Relaxed structures from a DFT study of Ti(NMe2)4 adsorbed on hydroxylated hexagonal La2O3(0001), with 10.0 OH per nm²

They can include metastable forms and reference structures, such as a clean host or a free molecule. Learned potentials proposed many of the starting structures, and made any amorphous part.

A slab (C8H36La36N4O60Ti), relaxed in r2SCAN+rVV10 with the first 45 atoms held:
145
Lattice="11.7859 0 0 -5.893 10.2069 0 0 0 36" pbc="T T F"
O 1.963 1.134 5
O 5.891 1.134 5
O 9.82 1.134 5
O -0.001 4.536 5
O 3.927 4.536 5
O 7.856 4.536 5
O -1.966 7.938 5
O 1.963 7.938 5
O 5.891 7.938 5
La -0.001 2.267 5.603
La 3.928 2.267 5.603
La 7.856 2.267 5.603
La -1.965 5.67 5.603
La 1.963 5.67 5.603
La 5.892 5.67 5.603
La -3.93 9.072 5.603
La -0.001 9.072 5.603
La 3.928 9.072 5.603
O 3.926 0 7.106
O 7.855 0 7.106
O 11.784 0 7.106
O 1.962 3.402 7.106
O 5.891 3.402 7.106
O 9.82 3.402 7.106
O -0.002 6.805 7.106
O 3.926 6.805 7.106
O 7.855 6.805 7.106
La 1.96 1.131 8.585
La 5.888 1.131 8.585
La 9.817 1.131 8.585
La -0.005 4.533 8.585
La 3.924 4.533 8.585
La 7.853 4.533 8.585
La -1.969 7.936 8.585
La 1.96 7.936 8.585
La 5.888 7.936 8.585
O -0.004 2.265 9.241
O 3.924 2.265 9.241
O 7.853 2.265 9.241
O -1.968 5.668 9.241
O 1.96 5.668 9.241
O 5.889 5.668 9.241
O -3.933 9.07 9.241
O -0.004 9.07 9.241
O 3.924 9.07 9.241
O 5.88 1.048 11.005
O 1.898 1.171 11.038
O 9.879 1.184 11.025
O 5.889 7.932 10.959
O 3.974 4.574 11.097
O 7.773 4.563 11.089
O -1.904 7.883 11.128
O 0.001 4.553 11.247
O 1.93 7.9 11.155
La 3.91 2.222 11.676
La 7.851 2.21 11.685
La -2.058 5.625 11.731
La 5.885 5.782 11.728
La -3.965 9.083 11.726
La -0.001 9.084 11.679
La 3.996 9.126 11.741
La -0.017 2.231 11.808
La 2.035 5.628 11.759
O -5.749 9.96 13.148
O 5.848 2.75 13.234
O 2.48 3.217 13.324
O 9.218 3.237 13.314
O -4.037 7.111 13.27
O 4.039 7.333 13.338
O 3.673 0.161 13.379
O 8.169 0.21 13.4
H 5.853 3.632 13.688
O -1.645 5.861 14.095
O 0.034 8.72 14.061
O 5.813 5.184 14.232
O 1.721 5.844 14.158
O -0.093 2.379 14.411
La 1.909 1.265 14.645
La 5.822 0.806 14.824
La 8.062 4.726 14.754
La 5.923 7.771 14.754
La 2.141 8.037 14.836
La 9.61 1.423 14.878
La 3.655 4.566 14.913
La -2.036 7.987 14.884
La -0.004 4.641 15.19
O -4.045 9.267 15.626
O 4.027 2.21 15.747
O 7.369 2.546 15.66
O 4.519 9.505 15.797
O 3.911 6.688 16.225
O 7.93 6.556 16.283
O -0.094 6.985 16.338
O 1.767 10.019 16.313
O -1.948 3.632 16.381
O 1.857 3.886 16.54
H 7.533 2.407 16.597
H -3.885 9.296 16.596
H 4.064 9.323 16.627
H 3.99 2.039 16.716
O -1.267 9.738 16.819
H -0.632 9.018 16.967
H 0.38 0.469 17.196
H 3.87 6.667 17.186
H -3.847 6.786 17.214
H 1.527 9.863 17.23
H 9.592 3.748 17.302
H -0.194 6.96 17.295
H 2.104 3.657 17.438
H 1.771 1.527 17.576
H 6.215 1.325 17.828
C 1.123 0.736 17.965
H 5.828 3.044 18.002
H 6.284 8.351 18.026
N -3.984 9.784 18.356
C 5.713 2.052 18.469
N 4.317 1.704 18.623
H 1.109 8.007 18.628
H 0.561 1.17 18.808
C -4.838 8.716 18.828
Ti -2.089 9.995 18.833
H 3.752 3.699 18.995
H 0.843 9.725 19.005
H -4.243 7.872 19.187
N -0.86 8.53 19.273
C 0.57 8.705 19.295
H 6.248 2.087 19.435
C 3.664 2.697 19.451
H -0.867 6.426 19.51
H 2.602 2.477 19.573
H 6.301 9.034 19.658
H -2.35 7.256 20.009
C -1.262 7.342 19.982
H 0.982 8.552 20.307
H 4.102 2.764 20.458
H 1.333 0.531 20.603
N -2.542 10.163 20.752
H -0.907 7.343 21.026
C 2.12 0.422 21.345
H -0.571 9.779 21.385
H 2.246 1.399 21.842
C -1.529 10.109 21.784
H -4.133 9.933 22.121
H 4.517 0.888 22.254
H -1.814 9.422 22.598

A slab (C8H36La36N4O60Ti), relaxed in r2SCAN+rVV10 with the first 45 atoms held:
145
Lattice="11.7859 0 0 -5.893 10.2069 0 0 0 36" pbc="T T F"
O 1.963 1.134 5
O 5.891 1.134 5
O 9.82 1.134 5
O -0.001 4.536 5
O 3.927 4.536 5
O 7.856 4.536 5
O -1.966 7.938 5
O 1.963 7.938 5
O 5.891 7.938 5
La -0.001 2.267 5.603
La 3.928 2.267 5.603
La 7.856 2.267 5.603
La -1.965 5.67 5.603
La 1.963 5.67 5.603
La 5.892 5.67 5.603
La -3.93 9.072 5.603
La -0.001 9.072 5.603
La 3.928 9.072 5.603
O 3.926 0 7.106
O 7.855 0 7.106
O 11.784 0 7.106
O 1.962 3.402 7.106
O 5.891 3.402 7.106
O 9.82 3.402 7.106
O -0.002 6.805 7.106
O 3.926 6.805 7.106
O 7.855 6.805 7.106
La 1.96 1.131 8.585
La 5.888 1.131 8.585
La 9.817 1.131 8.585
La -0.005 4.533 8.585
La 3.924 4.533 8.585
La 7.853 4.533 8.585
La -1.969 7.936 8.585
La 1.96 7.936 8.585
La 5.888 7.936 8.585
O -0.004 2.265 9.241
O 3.924 2.265 9.241
O 7.853 2.265 9.241
O -1.968 5.668 9.241
O 1.96 5.668 9.241
O 5.889 5.668 9.241
O -3.933 9.07 9.241
O -0.004 9.07 9.241
O 3.924 9.07 9.241
O 5.876 1.052 11.009
O 1.89 1.153 11.037
O 9.891 1.183 11.048
O 5.882 7.94 10.961
O 3.969 4.566 11.117
O 7.772 4.573 11.078
O -1.907 7.876 11.118
O 1.947 7.916 11.134
O 0.002 4.556 11.252
La 3.899 2.208 11.682
La 7.85 2.224 11.692
La -2.064 5.625 11.741
La 2.038 5.649 11.741
La 5.885 5.786 11.737
La -3.953 9.065 11.74
La -0.002 9.08 11.663
La 3.993 9.12 11.747
La 0.003 2.248 11.805
O 5.827 2.765 13.221
O 2.447 3.156 13.325
O 9.187 3.288 13.329
O -4.043 7.114 13.298
O 4.063 7.315 13.321
O 6.079 9.864 13.254
O 3.629 0.103 13.407
O 8.143 0.288 13.417
H 5.882 3.638 13.687
O 0.065 8.695 13.999
O 1.765 5.803 14.121
O -1.628 5.882 14.097
O 5.833 5.187 14.233
O -0.116 2.341 14.362
La 1.896 1.229 14.688
La 5.9 7.829 14.749
La 5.907 0.783 14.8
La 3.676 4.552 14.846
La 8.074 4.779 14.79
La 9.594 1.465 14.894
La -1.974 8.025 14.903
La 2.124 7.996 14.894
La 0.015 4.625 15.133
O 4.106 2.201 15.709
O 7.395 2.545 15.713
O 4.342 9.465 15.775
O -4.067 9.382 15.923
O 3.911 6.6 16.219
O -1.928 3.741 16.347
O -3.85 6.71 16.328
O 0.132 6.879 16.261
O 1.85 3.583 16.438
O 1.673 9.886 16.424
H 3.877 2.238 16.643
H -4.04 8.739 16.642
H 3.86 9.383 16.607
O -1.111 9.628 16.594
H 7.463 2.574 16.677
H 5.553 3.916 16.903
H 0.924 9.726 17.016
H -1.889 10.031 16.991
H 0.005 7.392 17.065
H 8.058 6.361 17.223
H 3.89 6.689 17.175
H 9.685 3.601 17.29
H 1.946 3.604 17.393
H 10.533 1.429 17.839
H 6.171 5.34 17.753
C 5.734 4.351 17.897
H 5.835 1.612 18.049
H 8.789 1.194 18.114
H -1.311 5.726 18.331
H -2.045 7.326 18.338
H 4.756 4.469 18.394
C 9.73 1.477 18.594
N 6.614 3.495 18.66
H -0.109 3.367 18.931
C -1.913 6.409 18.931
C 6.018 2.204 18.957
N 9.658 2.796 19.184
H -4.303 7.614 19.211
H 9.967 0.714 19.349
N -3.196 5.817 19.261
H 5.055 2.321 19.479
H 6.676 1.614 19.602
Ti 8.201 3.957 19.611
C -0.852 3.223 19.729
H -1.347 6.689 19.833
C 7.707 6.78 19.894
H 6.753 6.319 20.166
H -0.951 4.176 20.261
H -0.451 2.485 20.438
H -3.639 7.205 20.807
H 5.778 4.377 21.195
N 7.753 3.717 21.468
C 6.448 4.051 21.993
H 9.599 2.933 22.086
H 5.981 3.183 22.485
C 8.623 3.195 22.496
H 6.501 4.856 22.742
H 8.201 2.288 22.957
H 8.78 3.924 23.306

A slab (C8H36La36N4O60Ti), relaxed in r2SCAN+rVV10 with the first 45 atoms held:
145
Lattice="11.7859 0 0 -5.893 10.2069 0 0 0 36" pbc="T T F"
O 1.963 1.134 5
O 5.891 1.134 5
O 9.82 1.134 5
O -0.001 4.536 5
O 3.927 4.536 5
O 7.856 4.536 5
O -1.966 7.938 5
O 1.963 7.938 5
O 5.891 7.938 5
La -0.001 2.267 5.603
La 3.928 2.267 5.603
La 7.856 2.267 5.603
La -1.965 5.67 5.603
La 1.963 5.67 5.603
La 5.892 5.67 5.603
La -3.93 9.072 5.603
La -0.001 9.072 5.603
La 3.928 9.072 5.603
O 3.926 0 7.106
O 7.855 0 7.106
O 11.784 0 7.106
O 1.962 3.402 7.106
O 5.891 3.402 7.106
O 9.82 3.402 7.106
O -0.002 6.805 7.106
O 3.926 6.805 7.106
O 7.855 6.805 7.106
La 1.96 1.131 8.585
La 5.888 1.131 8.585
La 9.817 1.131 8.585
La -0.005 4.533 8.585
La 3.924 4.533 8.585
La 7.853 4.533 8.585
La -1.969 7.936 8.585
La 1.96 7.936 8.585
La 5.888 7.936 8.585
O -0.004 2.265 9.241
O 3.924 2.265 9.241
O 7.853 2.265 9.241
O -1.968 5.668 9.241
O 1.96 5.668 9.241
O 5.889 5.668 9.241
O -3.933 9.07 9.241
O -0.004 9.07 9.241
O 3.924 9.07 9.241
O 5.871 1.061 11.017
O 1.886 1.154 11.031
O 9.896 1.181 11.041
O 5.889 7.927 10.959
O 3.968 4.565 11.112
O 7.785 4.565 11.086
O -1.91 7.881 11.112
O 1.936 7.918 11.128
O -0.003 4.546 11.255
La 3.885 2.217 11.686
La 7.859 2.215 11.689
La -2.058 5.634 11.735
La 2.035 5.652 11.737
La 5.886 5.774 11.727
La -3.96 9.068 11.74
La -0.004 9.086 11.656
La 3.994 9.117 11.74
La 0.006 2.237 11.825
O 5.846 2.811 13.197
O 6.043 9.879 13.21
O 2.409 3.171 13.33
O 9.232 3.242 13.339
O -4.029 7.089 13.29
O 4.043 7.265 13.283
O 3.613 0.145 13.389
O 8.152 0.253 13.398
H 5.872 3.669 13.691
O 0.018 8.72 13.995
O -1.614 5.846 14.103
O 1.713 5.831 14.103
O 5.834 5.21 14.268
O -0.077 2.322 14.471
La 1.927 1.195 14.725
La 5.877 7.782 14.724
La 5.843 0.815 14.776
La 3.667 4.598 14.828
La 8.078 4.75 14.775
La 9.597 1.432 14.896
La -1.977 7.996 14.931
La 2.091 8.036 14.858
La 0.021 4.617 15.12
O 4.018 2.28 15.655
O 7.375 2.543 15.706
O 4.334 9.435 15.73
O -4.125 9.264 15.792
O 3.819 6.663 16.194
O 0.093 6.892 16.24
O -3.824 6.629 16.348
O -1.947 3.724 16.373
O 1.651 9.957 16.367
O -1.213 9.714 16.521
H 7.489 2.32 16.636
H 4.03 2.392 16.627
H -4.057 8.729 16.591
H 3.917 9.324 16.593
O 2.012 4.037 16.765
H 0.955 9.771 17.011
H -1.904 10.163 17.016
H 5.833 4.04 17.144
H 3.674 6.748 17.142
H 0.028 7.212 17.144
H -0.049 0.776 17.176
H 1.969 4.911 17.211
H -0.065 2.547 17.35
H 9.603 3.735 17.305
H 8.016 6.444 17.289
H 4.583 5.085 17.838
C 0.178 1.614 17.858
H 5.872 1.57 17.951
C 5.232 4.234 18.05
N 1.563 1.588 18.278
H -4.293 9.69 18.304
N 4.459 3.074 18.436
H -0.062 4.773 18.401
H -0.518 1.506 18.712
Ti 2.551 3.232 18.733
C 5.314 1.97 18.811
H 5.934 4.538 18.845
C 1.838 0.335 18.955
N 1.891 5.114 19.114
H 2.885 0.259 19.246
H 4.732 1.149 19.229
C 0.457 5.277 19.223
H 0.167 6.34 19.182
H 6.053 2.277 19.567
H 1.23 0.217 19.864
H 2.392 6.903 20.11
H 0.053 4.883 20.173
H 3.631 5.641 20.171
C 2.551 5.816 20.193
N 2.667 2.775 20.628
H 0.618 2.304 20.686
H 4.651 3.335 21.008
H 2.189 5.508 21.188
C 1.463 2.461 21.363
C 3.765 2.988 21.539
H 1.579 1.549 21.97
H 4.029 2.062 22.076
H 1.186 3.27 22.058
H 3.521 3.738 22.308

A slab (C8H36La36N4O60Ti), relaxed in r2SCAN+rVV10 with the first 45 atoms held:
145
Lattice="11.7859 0 0 -5.893 10.2069 0 0 0 36" pbc="T T F"
O 1.963 1.134 5
O 5.891 1.134 5
O 9.82 1.134 5
O -0.001 4.536 5
O 3.927 4.536 5
O 7.856 4.536 5
O -1.966 7.938 5
O 1.963 7.938 5
O 5.891 7.938 5
La -0.001 2.267 5.603
La 3.928 2.267 5.603
La 7.856 2.267 5.603
La -1.965 5.67 5.603
La 1.963 5.67 5.603
La 5.892 5.67 5.603
La -3.93 9.072 5.603
La -0.001 9.072 5.603
La 3.928 9.072 5.603
O 3.926 0 7.106
O 7.855 0 7.106
O 11.784 0 7.106
O 1.962 3.402 7.106
O 5.891 3.402 7.106
O 9.82 3.402 7.106
O -0.002 6.805 7.106
O 3.926 6.805 7.106
O 7.855 6.805 7.106
La 1.96 1.131 8.585
La 5.888 1.131 8.585
La 9.817 1.131 8.585
La -0.005 4.533 8.585
La 3.924 4.533 8.585
La 7.853 4.533 8.585
La -1.969 7.936 8.585
La 1.96 7.936 8.585
La 5.888 7.936 8.585
O -0.004 2.265 9.241
O 3.924 2.265 9.241
O 7.853 2.265 9.241
O -1.968 5.668 9.241
O 1.96 5.668 9.241
O 5.889 5.668 9.241
O -3.933 9.07 9.241
O -0.004 9.07 9.241
O 3.924 9.07 9.241
O 5.875 1.063 11.018
O 1.892 1.166 11.033
O 9.891 1.172 11.036
O 5.891 7.925 10.955
O 3.974 4.569 11.109
O 7.788 4.561 11.094
O -1.914 7.895 11.116
O 1.932 7.914 11.126
O -0.006 4.543 11.263
La 3.889 2.225 11.692
La 7.868 2.212 11.687
La -2.053 5.642 11.718
La 2.032 5.648 11.73
La 5.89 5.777 11.722
La -3.976 9.091 11.742
La 0 9.087 11.657
La 4 9.111 11.747
La -0.001 2.22 11.844
O 5.872 2.809 13.19
O 5.984 9.893 13.16
O 2.41 3.222 13.324
O 9.279 3.219 13.328
O -4.029 7.128 13.276
O 4.036 7.247 13.31
O 3.631 0.188 13.423
O 8.152 0.235 13.427
H 5.872 3.66 13.693
O 0.019 8.716 13.997
O -1.627 5.857 14.079
O 1.69 5.876 14.094
O 5.845 5.221 14.252
O -0.048 2.315 14.494
La 8.084 4.735 14.748
La 5.908 7.786 14.738
La 5.836 0.819 14.784
La 1.991 1.291 14.811
La 3.672 4.674 14.798
La 9.618 1.418 14.899
La -2.025 8.01 14.882
La 2.086 8.055 14.855
La 0.008 4.623 15.07
O 4.087 2.376 15.617
O 7.384 2.552 15.697
O -4.146 9.289 15.718
O 4.378 9.428 15.741
O 3.778 6.683 16.24
O 7.94 6.57 16.279
O 0.056 6.919 16.26
O -1.936 3.724 16.36
O 1.674 10.007 16.384
O -1.367 9.757 16.485
H 4.098 2.42 16.594
H 7.521 2.386 16.635
H -3.82 9.251 16.624
H 3.998 9.257 16.609
O 1.992 4.03 16.717
H -0.654 9.323 16.968
H -0.203 0.821 17.171
H 5.857 4.042 17.178
H 1.956 4.901 17.168
H -3.842 6.715 17.228
H 3.613 6.718 17.188
H 0.07 6.951 17.221
H 9.564 3.839 17.27
H 1.461 10.022 17.321
H -0.165 2.576 17.429
H 4.587 5.079 17.843
C 0.122 1.617 17.862
H 5.841 1.555 17.915
N 1.552 1.548 18.091
C 5.228 4.224 18.065
H -0.09 4.768 18.33
H -4.604 9.673 18.28
N 4.438 3.06 18.406
H 2.954 0.027 18.503
Ti 2.525 3.185 18.644
C 1.909 0.273 18.699
H -0.467 1.476 18.787
C 5.273 1.938 18.776
H 5.901 4.512 18.889
N 1.86 5.064 19.075
H 4.67 1.115 19.159
C 0.426 5.223 19.183
H 0.138 6.288 19.211
H 5.999 2.226 19.551
H 1.741 0.263 19.784
H 0.011 4.775 20.105
H 3.589 5.545 20.17
C 2.51 5.718 20.19
H 2.35 6.808 20.151
H 0.541 2.196 20.546
N 2.59 2.675 20.532
H 4.562 3.239 20.971
C 1.371 2.355 21.238
H 2.138 5.371 21.168
C 3.667 2.874 21.472
H 1.476 1.444 21.849
H 1.076 3.161 21.93
H 3.924 1.937 21.993
H 3.4 3.603 22.254
